Relaxed structures: amorphous SiO2/HfO2 with an oxide layer of 75% Be and 25% Tl

Each slab has the added oxide between SiO2 below and HfO2 above. Learned potentials melted, quenched and relaxed it. DFT then relaxed only its middle, for up to 12 steps.

A slab (Be6Hf24O103Si24Tl2), relaxed in r2SCAN:
159
Lattice="10.5 0 0 0 10.5 0 0 0 28" pbc="T T F"
O 7.659 10.104 5.343
O 9.969 1.146 5.441
O 10.209 9.089 5.353
O 5.078 9.391 5.418
O 5.818 1.536 5.458
O 4.571 6.675 5.534
O 2.568 8.235 5.553
O 1.618 2.688 5.704
Si 6.171 0 5.919
O 4.926 4.071 5.905
O 2.42 5.132 5.945
Si 9.177 10.267 5.874
Si 4.148 8.184 6.008
O 7.561 3.459 6.093
Si 1.2 8.951 6.067
O 1.77 10.483 6.079
Si 0.911 1.338 6.21
Si 6.017 2.934 6.297
Si 4.015 5.354 6.322
Si 1.333 4.062 6.538
O 10.188 4.301 6.545
Si 8.727 3.839 7.182
O 0.701 8.116 7.371
O 6.209 0.022 7.549
O 9.097 10.41 7.514
O 4.386 8.223 7.63
O 0.667 1.459 7.809
O 5.759 2.565 7.868
O 4.184 5.686 7.931
O 8.077 5.046 8.043
O 1.819 3.884 8.06
O 8.884 2.545 8.155
Si 9.695 1.157 8.4
Si 5.887 1.155 8.659
Si 4.749 7.035 8.691
O 6.361 6.863 8.901
Si 0.97 7.788 8.906
O 4.37 0.254 9.021
O 1.625 6.312 9.084
Si 7.127 5.462 9.307
O 2.068 9.013 9.267
Si 1.973 4.747 9.419
Si 3.531 9.566 9.728
O 5.987 4.43 9.847
O 6.857 1.101 9.884
O 10.229 8.044 9.9
O 9.726 0.783 9.974
O 4.279 8.014 10.006
O 0.741 4.106 10.264
O 3.366 4.617 10.269
O 8.134 5.818 10.498
O 4.477 2.298 10.777
Si 4.779 3.92 10.852
Tl 6.966 9.524 10.882
O 3.28 10.322 11.212
Si 10.498 8.181 11.517
Si 9.907 0.759 11.578
Si 0.37 3.768 11.78
O 1.324 7.295 11.839
Si 3.881 1.24 11.879
O 0.076 9.782 11.903
O 0.137 2.176 12.005
Si 8.588 5.938 12.027
O 9.243 7.42 12.236
O 9.69 4.759 12.271
O 5.153 4.283 12.362
O 8.557 0.779 12.501
O 1.585 4.417 12.691
O 5.05 0.518 12.823
O 2.869 2.055 12.817
Be 1.23 6.084 12.806
Tl 3.665 8.142 12.823
O 7.384 5.685 13.046
Be 2.636 3.44 13.403
Be 6.449 4.249 13.354
O 7.526 3.007 13.594
Si 8.074 1.556 13.87
O 0.969 6.494 14.212
Si 5.289 0.84 14.405
Be 7.11 6.104 14.537
O 5.045 2.389 14.61
O 6.924 0.566 14.671
O 2.789 4.089 14.864
O 6.024 4.991 14.875
O 9.229 1.262 15.051
O 7.915 7.163 15.25
O 4.314 10.484 15.384
Hf 1.098 5.177 15.517
Hf 4.585 3.897 15.735
O 10.253 3.557 15.766
Be 10.419 1.999 15.924
O 1.415 1.638 16.563
O 9.972 5.787 16.747
Hf 8.136 0.472 16.761
Hf 3.131 0.511 16.935
O 7.112 2.394 16.864
O 7.03 9.222 16.894
O 2.1 6.147 16.969
Hf 8.442 7.546 17.05
O 4.229 2.272 17.134
Hf 8.686 3.966 17.148
O 2.335 9.055 17.147
O 9.62 9.574 17.176
O 7.512 5.649 17.292
O 9.534 1.84 17.519
O 4.686 4.688 17.567
Be 2.946 7.511 17.68
O 4.575 7.525 18.046
O 4.531 0.199 18.407
Hf 5.824 2.165 18.403
Hf 0.723 9.128 18.399
Hf 0.752 2.391 18.477
Hf 0.673 5.809 18.478
Hf 5.934 5.783 18.486
Hf 5.771 9.131 18.451
O 9.991 7.488 18.58
O 9.883 4.08 18.689
O 7.115 0.536 18.788
O 1.648 0.523 18.903
O 1.882 3.988 18.911
O 7.134 7.568 18.921
O 6.918 3.892 18.99
O 1.979 7.479 19.012
O 0.673 2.233 20.579
O 5.924 2.235 20.583
O 0.678 5.736 20.582
O 5.927 5.734 20.582
O 0.676 9.238 20.582
O 5.927 9.237 20.584
O 3.202 2.235 20.781
O 8.452 2.234 20.779
O 3.205 5.733 20.78
O 8.455 5.734 20.777
O 3.204 9.235 20.78
O 8.453 9.235 20.786
Hf 2.091 0.484 21.065
Hf 7.341 0.484 21.069
Hf 2.091 3.984 21.066
Hf 7.34 3.984 21.066
Hf 2.093 7.484 21.066
Hf 7.342 7.484 21.068
Hf 4.676 2.234 22.17
Hf 9.928 2.233 22.167
Hf 4.679 5.733 22.169
Hf 9.927 5.733 22.167
Hf 4.678 9.235 22.169
Hf 9.931 9.233 22.17
O 0.726 0.485 22.539
O 5.974 0.486 22.541
O 0.723 3.984 22.537
O 5.974 3.983 22.54
O 0.725 7.486 22.538
O 5.975 7.483 22.54
O 3.533 0.485 22.592
O 8.785 0.486 22.594
O 3.532 3.985 22.595
O 8.783 3.984 22.59
O 3.534 7.485 22.591
O 8.784 7.482 22.594

A slab (Be6Hf24O103Si24Tl2), relaxed in r2SCAN:
159
Lattice="10.5 0 0 0 10.5 0 0 0 29" pbc="T T F"
O 7.376 3.233 5.43
O 6.539 0.26 5.839
Si 7.037 1.801 6.216
O 9.09 5.178 6.331
O 6.461 5.6 6.385
Si 7.638 4.477 6.471
O 8.537 1.467 6.743
O 4.227 7.091 6.844
O 10.352 9.984 6.8
O 6.605 8.215 6.903
O 0.634 2.072 7.024
O 5.668 2.308 6.955
O 10.481 7.232 7.059
Si 6.073 9.755 7.055
Si 5.798 6.813 7.214
O 4.453 9.65 7.192
Si 9.944 0.983 7.33
O 2.06 8.692 7.325
O 3.15 3.108 7.421
O 0.946 4.693 7.432
Si 10.15 5.696 7.456
Si 0.469 8.68 7.576
Si 3.575 8.362 7.662
Si 1.544 3.213 7.761
O 7.687 3.846 7.969
Si 4.573 2.698 8.081
O 6.627 10.364 8.471
O 5.784 6.479 8.821
O 9.738 0.863 8.931
O 9.519 5.755 8.949
O 4.537 1.378 9.037
O 5.279 3.87 8.996
O 0.088 8.867 9.158
O 1.504 2.949 9.349
O 3.736 7.984 9.251
Si 6.876 3.673 9.354
Si 5.978 0.838 9.603
O 7.018 2.093 9.751
Si 10.358 10.272 9.941
Si 4.752 6.94 10.004
O 7.478 4.82 10.35
Si 8.859 5.712 10.423
O 1.246 0.456 10.475
Si 1.468 2.067 10.699
O 4.06 5.816 10.888
O 5.797 0.022 10.989
O 8.626 7.213 11.046
O 5.672 7.84 11.005
O 9.282 9.89 11.072
O 2.876 2.349 11.45
O 9.787 4.939 11.499
O 0.208 2.487 11.6
O 5.566 2.953 11.816
Si 8.844 8.584 11.928
Si 5.871 9.167 11.853
Si 9.696 3.521 12.315
Be 3.649 5.745 12.349
Si 4.076 2.883 12.359
O 8.211 3 12.449
O 7.357 9.002 12.546
Be 6.762 3.179 12.77
O 4.753 9.239 13.049
O 3.284 6.991 13.143
O 9.933 8.409 13.087
O 3.756 4.333 13.159
O 2.084 9.405 13.648
O 4.159 1.944 13.748
Tl 7.146 6.121 13.742
Si 3.454 8.453 13.69
O 10.338 3.755 13.78
Be 0.5 9.169 13.778
O 6.41 3.739 14.264
Hf 4.659 3.339 14.944
Be 1.919 10.371 14.933
O 0.377 10.11 15.121
Tl 6.509 10.292 15.186
Si 10.232 4.334 15.257
O 9.318 5.713 15.261
O 3.683 8.442 15.314
O 1.254 4.828 15.612
O 8.861 8.725 15.848
O 2.787 0.634 15.861
Si 9.725 10.031 16.3
O 9.757 3.299 16.369
O 8.784 0.809 16.49
O 3.2 3.366 16.504
O 5.845 7.027 16.543
O 5.444 2.161 16.588
Si 2.267 4.652 16.822
Hf 9.346 6.999 16.756
Be 8.823 2.274 16.947
O 3.173 5.969 17.109
Hf 4.052 7.777 17.069
Hf 3.648 1.34 17.362
Be 6.395 3.112 17.401
O 0.598 6.756 17.418
O 4.591 9.977 17.686
O 5.693 4.49 17.796
O 10.344 9.626 17.781
O 8.474 5.489 17.883
O 7.771 2.838 18.041
Hf 6.671 6.39 18.193
O 1.574 4.35 18.291
O 8.055 7.918 18.335
O 1.829 1.181 18.501
O 2.571 8.169 18.64
O 5.238 7.58 19.042
Hf 1.374 6.492 19.171
O 3.787 2.667 19.261
Hf 1.51 9.749 19.348
Hf 8.756 4.139 19.396
Hf 8.969 9.248 19.515
Hf 5.166 9.476 19.545
O 10.138 2.746 19.585
Hf 1.535 2.833 19.618
Hf 4.777 4.284 19.577
O 0.16 8.072 19.8
O 6.991 10.196 19.913
O 6.821 5.12 19.998
O 10.33 5.392 20.03
O 3.28 5.476 20.012
O 10.325 0.14 20.11
O 3.402 10.373 20.084
O 5.116 4.032 21.649
O 8.619 4.037 21.644
O 1.617 9.283 21.647
O 5.125 9.284 21.645
O 8.615 9.285 21.648
O 1.622 4.031 21.65
O 1.618 1.307 21.847
O 5.121 1.308 21.841
O 8.619 1.313 21.832
O 1.621 6.557 21.843
O 5.119 6.559 21.839
O 8.618 6.56 21.84
Hf 3.368 0.195 22.13
Hf 6.871 0.192 22.13
Hf 10.366 0.195 22.131
Hf 3.37 5.442 22.135
Hf 6.868 5.444 22.13
Hf 10.369 5.446 22.13
Hf 1.619 2.78 23.235
Hf 5.121 2.777 23.232
Hf 8.619 2.779 23.226
Hf 1.619 8.029 23.23
Hf 5.12 8.029 23.23
Hf 8.618 8.029 23.231
O 3.368 4.071 23.609
O 6.867 4.069 23.6
O 10.367 4.072 23.602
O 3.369 9.322 23.599
O 6.868 9.321 23.606
O 10.364 9.322 23.603
O 3.371 1.63 23.658
O 6.873 1.628 23.655
O 10.364 1.631 23.657
O 3.371 6.881 23.658
O 6.867 6.878 23.657
O 10.369 6.881 23.656

A slab (Be6Hf24O103Si24Tl2), relaxed in r2SCAN:
159
Lattice="10.5 0 0 0 10.5 0 0 0 28" pbc="T T F"
O 6.931 1.698 5.179
O 6.355 4.455 5.409
O 7.755 9.486 5.403
O 8.863 3.273 5.528
O 6.727 7.056 5.678
Si 7.271 3.165 5.823
O 9.401 7.14 5.766
Si 6.895 0.259 5.981
O 0.881 2.665 6.016
O 5.298 10.439 5.983
O 4.234 6.1 6.093
Si 8.002 7.991 6.065
Si 5.842 5.8 6.224
O 1.516 6.285 6.232
O 3.029 1.208 6.601
O 3.01 3.944 6.623
Si 10.006 3.238 6.665
Si 2.876 5.554 6.817
Si 10.464 6.344 6.772
Si 2.219 2.569 6.935
O 10.113 4.796 7.111
Si 4.367 0.51 7.186
O 7.133 3.147 7.436
O 7.339 0.576 7.539
O 8.03 8.326 7.65
O 6.109 5.636 7.811
O 9.803 2.257 7.984
O 5.075 1.674 8.089
O 4.183 9.731 8.149
O 10.271 7.116 8.196
Si 6.678 1.872 8.306
O 2.779 5.827 8.417
O 1.797 2.549 8.515
Si 8.895 7.682 8.854
Si 6.424 6.379 9.204
O 5.681 7.807 9.176
Si 0.276 2.222 9.251
O 8.026 6.458 9.404
Si 4.453 8.816 9.456
O 7.242 2.153 9.792
O 3.128 7.976 9.842
Si 2.547 6.45 9.947
O 0.423 0.789 9.954
O 9.214 8.651 10.07
Tl 4.026 3.082 10.164
O 9.861 3.144 10.246
O 6.034 5.552 10.507
O 1.085 6.378 10.575
O 4.922 9.801 10.664
Si 8.389 2.689 10.901
O 3.505 5.588 10.957
O 2.596 0.279 11.092
Si 1.014 0.357 11.418
O 7.773 4.011 11.625
Si 9.569 8.622 11.63
Be 0.333 5.916 11.802
O 0.472 9.365 11.808
Si 3.992 10.451 11.816
Si 6.689 5.147 11.942
O 8.628 1.568 11.979
O 9.739 7.121 12.382
O 8.299 9.27 12.378
O 4.554 1.345 12.483
Si 3.773 5.055 12.492
O 0.696 1.326 12.625
O 3.056 3.623 12.605
O 0.259 4.658 12.614
O 5.359 4.673 12.715
O 7.366 6.324 12.84
Be 9.728 1.583 13.039
O 3.866 9.553 13.148
Be 3.589 2.379 13.236
O 3.336 6.185 13.527
Si 8.711 6.694 13.695
Si 8.053 9.631 13.939
Si 10.342 4.219 14.091
O 9.638 2.722 14.275
O 9.142 0.264 14.354
O 6.586 10.108 14.356
Hf 4.676 0.241 14.513
O 9.184 5.368 14.493
O 8.373 8.076 14.618
O 3.435 1.926 14.706
O 0.868 7.084 14.765
O 1.186 4.15 15.055
Tl 1.181 9.385 15.095
Be 9.297 1.522 15.25
Hf 2.319 5.973 15.183
Be 2.528 3.07 15.538
O 3.554 4.291 15.809
O 3.904 9.626 15.849
O 9.055 1.552 16.743
O 3.053 7.063 16.811
O 5.928 1.885 16.956
O 6.103 7.112 16.996
O 2.35 2.476 17.101
O 6.296 4.388 17.076
O 9.305 6.712 17.076
Hf 4.503 3.429 17.284
Hf 7.941 8.119 17.29
Hf 4.586 8.499 17.328
Hf 7.917 3.225 17.527
O 9.841 3.824 17.541
O 6.349 9.596 17.488
Be 0.901 3.349 17.894
O 1.01 10.367 18.016
O 1.364 4.8 18.228
O 8.875 9.562 18.193
Hf 9.758 0.701 18.486
Hf 2.493 0.989 18.55
O 4.068 10.153 18.502
Hf 5.893 0.708 18.561
O 4.288 4.889 18.628
Hf 9.87 5.671 18.579
Hf 6.176 5.837 18.601
Hf 2.609 6.255 18.641
O 7.93 4.73 18.917
O 7.773 1.86 19.018
O 4.346 2.138 19.028
O 0.802 2.219 19.091
O 0.847 7.16 19.108
O 7.657 7.323 19.085
O 4.38 7.417 19.091
O 2.581 0.891 20.721
O 6.083 0.892 20.72
O 9.579 0.886 20.718
O 2.575 6.14 20.718
O 6.081 6.143 20.716
O 9.584 6.136 20.716
O 2.582 3.417 20.909
O 6.081 3.418 20.907
O 9.581 3.412 20.912
O 2.581 8.667 20.91
O 6.08 8.669 20.907
O 9.582 8.663 20.909
Hf 0.831 2.298 21.201
Hf 4.331 2.301 21.202
Hf 7.83 2.299 21.203
Hf 0.83 7.547 21.202
Hf 7.83 7.55 21.197
Hf 4.329 7.552 21.199
Hf 2.58 4.884 22.3
Hf 6.081 4.885 22.298
Hf 9.581 4.883 22.301
Hf 2.581 10.134 22.302
Hf 6.082 10.135 22.301
Hf 9.581 10.132 22.301
O 0.829 0.924 22.673
O 4.331 0.926 22.672
O 7.831 0.926 22.677
O 0.832 3.733 22.727
O 4.331 3.735 22.727
O 7.828 3.736 22.727
O 0.828 6.174 22.677
O 4.329 6.176 22.668
O 7.83 6.177 22.669
O 0.831 8.983 22.729
O 4.332 8.984 22.728
O 7.83 8.984 22.724

A slab (Be6Hf24O103Si24Tl2), relaxed in r2SCAN:
159
Lattice="10.5 0 0 0 10.5 0 0 0 28" pbc="T T F"
O 0.493 5.216 5.227
O 2.573 7.153 5.414
O 10.473 7.84 5.669
O 10.097 2.412 5.83
Si 1.056 6.641 5.852
O 5.292 7.533 5.934
O 3.752 9.564 5.966
O 7.954 8.522 6.08
Si 0.107 3.94 6.219
O 7.368 5.939 6.294
Si 3.743 7.962 6.267
O 5.491 1.182 6.433
Si 6.806 7.455 6.55
Si 9.496 8.738 6.622
O 10.063 10.273 6.557
O 2.925 1.389 6.705
Si 4.159 0.345 6.859
Si 9.605 1.288 6.938
O 1.523 3.655 6.923
O 8.011 1.134 6.966
O 6.892 3.44 7.087
O 9.396 4.462 7.156
Si 7.82 4.749 7.32
Si 6.64 1.864 7.364
O 1.114 6.364 7.444
Si 2.595 2.684 7.596
O 3.295 7.754 7.831
O 3.906 3.559 7.915
O 6.683 7.696 8.162
O 9.544 8.254 8.183
O 10.08 1.79 8.432
O 5.128 5.672 8.383
O 4.412 10.347 8.395
Si 2.109 6.927 8.576
O 7.615 5.301 8.838
O 6.284 1.548 8.929
O 0.995 10.201 8.933
O 2.072 2.208 9.032
Si 4.027 4.717 9.036
Si 6.416 6.373 9.046
O 2.73 5.646 9.337
Si 0.057 8.91 9.287
Si 0.791 1.278 9.41
Si 5.258 0.518 9.626
O 1.202 7.777 9.63
O 4.421 4.057 10.444
O 9.603 9.411 10.467
O 4.38 1.448 10.626
O 6.153 6.641 10.613
O 5.906 9.925 10.62
O 0.681 1.305 10.988
Si 4.841 2.816 11.38
Tl 2.53 9.545 11.491
O 6.397 3.007 11.713
O 8.774 7.386 11.67
O 8.592 4.595 11.793
O 8.789 1.994 11.893
Si 9.136 8.952 11.945
Be 10.23 1.705 12.086
Si 5.769 6.702 12.192
Si 6.171 9.72 12.235
Si 7.887 3.194 12.355
O 7.78 9.691 12.441
O 4.4 5.932 12.539
Si 8.616 6.029 12.523
O 5.557 8.254 12.594
O 3.997 2.796 12.782
O 10.403 9.292 12.899
O 1.473 4.104 12.96
O 7.037 6.108 13.09
O 5.356 0.255 13.175
O 9.962 6.151 13.45
O 0.243 1.66 13.604
Hf 3.536 4.629 13.748
Si 0.686 5.195 13.928
O 7.72 3.402 13.983
O 2.408 10.335 13.965
Be 1.023 2.958 14.087
Hf 3.846 1.121 14.236
O 2.03 5.889 14.547
Hf 0.427 10.45 14.476
Be 6.716 4.539 14.589
O 5.17 4.466 14.747
O 10.435 4.045 14.797
O 2.445 2.611 14.92
O 9.152 9.806 15.202
Be 8.893 3.943 15.26
O 7.844 5.219 15.499
Tl 3.415 7.98 15.456
O 3.95 0.814 16.164
Si 9.061 8.795 16.42
O 0.892 0.553 16.567
O 9.088 3.113 16.624
O 10.352 7.861 16.552
O 7.694 7.983 16.773
Hf 2.328 2.003 16.96
O 5.407 6.797 16.981
O 6.551 0.169 17.052
O 6.521 3.612 17.135
O 1.514 3.862 17.185
Hf 7.289 5.939 17.223
Hf 7.596 1.926 17.412
O 2.293 6.816 17.628
Be 7.212 9.32 17.734
O 8.865 9.795 17.767
Be 2.239 5.155 17.934
O 9.236 5.609 18.058
O 3.851 2.042 18.328
Hf 10.242 3.726 18.302
Hf 0.422 7.121 18.329
O 3.809 9.039 18.252
Hf 4.949 0.121 18.355
Hf 10.488 0.277 18.509
O 3.697 5.03 18.459
Hf 4.332 7.091 18.533
Hf 5.122 3.663 18.572
O 9.111 1.879 18.728
O 1.165 1.908 18.845
O 6.327 1.889 19.008
O 1.056 5.282 19.046
O 6.303 5.416 19.002
O 0.878 8.986 18.971
O 6.335 9.028 18.962
O 5.119 0.171 20.603
O 10.369 0.168 20.599
O 5.119 3.675 20.605
O 10.37 3.67 20.595
O 5.118 7.171 20.606
O 10.368 7.169 20.596
O 2.399 0.168 20.802
O 7.648 0.167 20.789
O 2.4 3.666 20.799
O 7.649 3.668 20.79
O 2.399 7.169 20.801
O 7.645 7.165 20.797
Hf 1.286 1.917 21.084
Hf 6.534 1.917 21.08
Hf 1.286 5.418 21.081
Hf 6.532 5.415 21.088
Hf 1.285 8.917 21.084
Hf 6.534 8.918 21.083
Hf 3.873 0.168 22.191
Hf 9.119 0.165 22.181
Hf 3.871 3.667 22.192
Hf 9.122 3.665 22.18
Hf 3.871 7.168 22.192
Hf 9.123 7.164 22.182
O 2.726 1.918 22.616
O 5.169 1.921 22.557
O 7.975 1.915 22.604
O 10.417 1.92 22.555
O 2.725 5.418 22.612
O 5.168 5.418 22.567
O 7.976 5.413 22.61
O 10.418 5.415 22.552
O 2.727 8.918 22.615
O 5.17 8.92 22.561
O 7.977 8.918 22.605
O 10.418 8.914 22.555

A slab (Be6Hf24O103Si24Tl2), relaxed in r2SCAN:
159
Lattice="10.5 0 0 0 10.5 0 0 0 28" pbc="T T F"
O 1.396 0.926 5.261
O 4.021 1.155 5.302
O 2.792 8.955 5.308
O 6.609 2.054 5.456
O 0.823 3.657 5.566
Si 2.76 0.124 5.721
O 9.337 1.757 5.708
O 4.731 3.863 5.831
O 4.261 6.503 5.758
Si 0.438 2.083 5.951
Si 5.057 2.26 5.989
Si 2.963 7.455 6.138
O 1.676 6.366 6.155
O 9.622 5.495 6.367
Si 7.914 2.068 6.461
Si 0.707 5.04 6.505
Si 5.08 5.308 6.556
O 6.716 5.609 6.569
Si 8.201 5.135 7.138
O 8.079 3.522 7.165
O 2.84 0.066 7.34
O 0.707 1.94 7.533
O 5.08 1.998 7.602
O 3.342 8.028 7.615
O 7.493 1.018 7.652
O 5.368 9.921 7.915
O 1.086 4.467 8.017
O 4.499 5.243 8.085
Si 3.788 9.513 8.108
Si 6.01 0.874 8.331
O 8.447 5.785 8.595
Si 0.792 3.009 8.736
O 9.816 3.05 9.439
O 9.055 8.249 9.398
Si 4.567 5.122 9.693
O 3.718 9.337 9.706
O 1.75 2.281 9.809
O 9.143 0.462 9.908
O 5.944 1.386 9.884
Si 8.705 6.718 9.887
O 5.913 4.181 10.053
O 4.512 6.687 10.202
O 3.345 4.377 10.363
Si 9.247 1.979 10.514
Si 9.244 9.45 10.487
Si 6.264 2.747 10.763
O 9.926 6.155 10.824
O 7.385 6.892 10.848
Si 4.096 8.147 10.753
O 7.857 2.574 11.09
O 0.179 9.143 11.159
Si 1.52 1.783 11.342
O 2.089 0.288 11.6
O 2.726 8.171 11.637
O 5.415 8.592 11.61
O 8.014 9.328 11.554
O 10.401 1.843 11.668
Be 3.076 3.909 11.732
Si 6.95 8.126 11.841
Si 1.577 9.291 11.955
O 5.449 2.75 12.201
O 2.303 2.756 12.311
Si 10.24 5.907 12.408
O 1.289 5.434 12.641
O 9.168 4.784 12.902
O 3.783 4.595 13.062
O 9.955 7.228 13.318
O 7.134 7.729 13.395
Si 5.22 3.784 13.463
O 6.506 4.788 13.473
O 1.322 9.114 13.542
Si 2.373 5.216 13.868
Si 8.06 4.741 14.089
Be 8.612 7.505 14.148
O 2.955 6.677 14.263
Be 0.083 8.32 14.423
Tl 3.229 1.137 14.498
Tl 9.697 1.33 14.466
Be 6.648 6.846 14.634
Be 2.313 8.24 14.584
O 4.991 3.135 14.892
O 8.055 6.157 14.905
Be 4.209 7.367 14.884
O 8.343 3.471 15.01
O 1.763 4.257 14.984
O 9.109 8.646 15.113
O 3.718 8.785 15.165
O 5.53 7.136 15.564
O 1.114 8.015 15.566
O 6.769 2.145 16.827
O 3.122 2.436 16.807
O 10.298 2.477 16.781
O 6.673 4.71 16.941
O 3.416 4.915 16.944
O 10.14 4.959 16.902
O 6.702 9.727 16.938
O 10.259 10.36 16.881
Hf 5.007 3.415 16.967
Hf 1.498 3.801 17
Hf 4.746 8.874 17.044
O 3.157 10.339 17.006
Hf 8.444 3.493 17.086
Hf 8.675 8.978 17.096
Hf 1.464 9.114 17.193
O 2.908 7.848 17.735
O 8.181 7.18 17.843
O 10.472 8.024 18.023
O 5.209 7.317 18.294
Hf 6.706 0.848 18.379
Hf 10.036 6.154 18.438
Hf 3.172 1.175 18.49
Hf 10.28 1.176 18.459
Hf 6.686 5.995 18.455
Hf 3.424 6.11 18.487
O 4.988 2.127 18.574
O 8.482 2.131 18.628
O 1.461 2.385 18.679
O 1.48 5.205 18.758
O 8.454 4.84 18.928
O 4.942 10.086 18.855
O 8.478 10.105 18.873
O 5.001 4.795 18.96
O 1.442 10.267 18.961
O 3.224 0.8 20.582
O 6.713 0.8 20.582
O 10.214 0.8 20.579
O 3.222 6.049 20.581
O 6.716 6.051 20.581
O 10.218 6.051 20.579
O 3.22 3.519 20.771
O 6.722 3.52 20.772
O 10.218 3.52 20.769
O 3.218 8.771 20.78
O 6.712 8.769 20.781
O 10.214 8.771 20.783
Hf 1.47 4.634 21.057
Hf 4.971 4.637 21.057
Hf 8.47 4.635 21.059
Hf 1.466 9.882 21.064
Hf 4.966 9.887 21.069
Hf 8.463 9.883 21.066
Hf 3.218 2.048 22.164
Hf 6.718 2.049 22.166
Hf 10.216 2.047 22.163
Hf 3.216 7.295 22.169
Hf 6.713 7.295 22.17
Hf 10.215 7.294 22.169
O 1.466 0.748 22.536
O 8.463 0.749 22.538
O 4.967 0.752 22.545
O 1.466 5.995 22.535
O 4.967 5.997 22.539
O 8.466 5.997 22.537
O 1.467 3.19 22.582
O 4.969 3.195 22.584
O 8.471 3.193 22.588
O 1.466 8.438 22.592
O 4.963 8.441 22.598
O 8.462 8.439 22.593

A slab (Be6Hf24O103Si24Tl2), relaxed in r2SCAN:
159
Lattice="10.5 0 0 0 10.5 0 0 0 28" pbc="T T F"
O 7.506 3.908 5.104
O 5.923 6.235 5.293
O 10.264 2.8 5.381
Si 8.931 3.667 5.89
O 4.933 3.802 5.937
Si 6.281 4.722 5.865
O 3.517 6.931 5.922
O 5.306 8.948 5.935
O 1.143 0.468 6.011
O 2.437 2.69 6.018
O 4.754 1.205 6.229
O 9.44 5.187 6.2
Si 5.055 7.336 6.159
Si 0.943 2.064 6.296
O 1.452 8.335 6.417
Si 3.985 2.627 6.566
O 1.377 5.684 6.742
Si 2.263 7.018 6.925
Si 4.836 10.209 6.894
Si 1.723 9.815 6.996
O 8.547 2.899 7.273
O 3.308 9.922 7.321
O 6.855 5.044 7.354
Si 10.419 5.594 7.421
O 5.298 7.05 7.746
O 0.447 2.175 7.866
O 3.798 2.827 8.17
O 10.167 6.987 8.197
O 5.816 10.239 8.2
Si 6.586 6.3 8.338
O 7.691 7.498 8.403
O 1.031 9.946 8.418
Si 9.658 3 8.451
O 2.628 7.058 8.506
O 10.247 4.505 8.603
Si 9.116 7.881 8.922
Si 6.209 0.292 9.646
O 5.62 1.795 9.716
Si 4.183 2.503 9.71
O 7.766 0.224 9.896
O 9.136 2.692 9.931
O 6.348 6.011 9.916
O 9.733 8.891 9.932
Si 0.88 9.409 9.95
Si 2.501 6.775 10.079
O 1.818 5.375 10.294
O 3.067 1.593 10.452
O 1.645 8.12 10.514
O 4.268 3.861 10.554
O 5.401 9.79 10.631
O 3.952 6.832 10.756
O 1.085 0.117 10.934
Be 8.291 0.065 11.339
O 0.837 2.781 11.304
Be 1.079 4.643 11.334
Si 5.419 6.403 11.252
Si 1.853 1.433 11.508
Si 9.665 2.417 11.468
O 9.365 0.945 11.905
O 5.932 7.669 12.111
Si 5.968 9.303 12.068
Si 4.586 3.812 12.166
O 5.469 5.172 12.301
O 0.186 5.415 12.28
O 7.528 9.614 12.257
O 5.261 2.443 12.59
O 9.235 3.405 12.66
O 3.125 3.984 12.915
O 2.16 1.254 13.054
O 5.05 10.112 13.128
Be 4.954 1.19 13.37
Si 10.075 4.553 13.483
Tl 8.191 8.148 14.242
O 0.997 4.276 14.413
Si 2.646 4.144 14.471
Tl 1.664 7.693 14.595
Be 4.666 9.879 14.744
O 4.525 1.221 14.846
O 9.217 4.934 14.763
O 3.118 9.658 15.024
Hf 2.223 0.895 15.09
O 3.511 5.331 15.128
O 8.169 0.136 15.203
O 10.413 2.072 15.404
O 5.885 9.168 15.445
O 0.402 10.12 15.448
O 2.782 2.954 15.577
Si 9.622 0.666 15.661
Be 5.228 1.996 15.966
Hf 10.311 4.08 16.39
O 5.517 3.384 16.685
O 8.562 3.026 16.941
Hf 6.901 9.881 16.883
O 5.704 0.989 17.034
Hf 3.845 4.769 17.069
O 5.643 5.887 17.095
O 0.358 7.665 17.051
O 2.008 0.818 17.154
O 1.836 5.26 17.203
O 9.037 5.499 17.237
O 9.334 0.354 17.302
Hf 7.253 4.548 17.467
Hf 0.706 9.647 17.685
O 7.582 8.185 17.842
O 5.174 9.045 18.12
O 0.307 3.068 18.181
O 2.535 8.832 18.158
Be 3.804 9.709 18.355
O 3.674 3.201 18.504
Hf 1.756 6.9 18.513
Hf 8.962 1.887 18.643
Hf 9.216 7.127 18.576
Hf 5.701 7.218 18.607
Hf 5.478 2.042 18.701
Hf 1.964 2.053 18.695
O 3.786 6.172 18.835
O 7.114 3.251 18.97
O 3.803 0.605 19.131
O 7.271 0.677 19.063
O 7.305 5.944 19.117
O 0.348 0.712 19.199
O 0.215 5.848 19.224
O 0.04 8.54 19.219
O 2.006 1.831 20.781
O 5.506 1.835 20.781
O 9.007 1.83 20.783
O 2.005 7.079 20.765
O 5.502 7.083 20.765
O 9.008 7.079 20.769
O 2.006 4.549 20.966
O 9.01 4.549 20.964
O 5.507 4.554 20.968
O 2.005 9.804 20.973
O 5.507 9.808 20.976
O 9.005 9.804 20.972
Hf 0.258 5.666 21.247
Hf 3.756 5.665 21.247
Hf 7.259 5.666 21.245
Hf 0.256 0.418 21.264
Hf 3.756 0.418 21.264
Hf 7.257 0.419 21.266
Hf 2.006 3.081 22.364
Hf 5.508 3.083 22.363
Hf 9.008 3.083 22.363
Hf 2.005 8.325 22.355
Hf 5.505 8.326 22.355
Hf 9.005 8.327 22.356
O 0.259 1.784 22.74
O 3.757 1.784 22.739
O 7.257 1.786 22.74
O 0.259 7.03 22.724
O 3.754 7.029 22.723
O 7.254 7.031 22.718
O 0.256 4.228 22.782
O 3.755 4.227 22.78
O 7.259 4.228 22.778
O 0.254 9.471 22.786
O 3.754 9.47 22.784
O 7.256 9.472 22.788
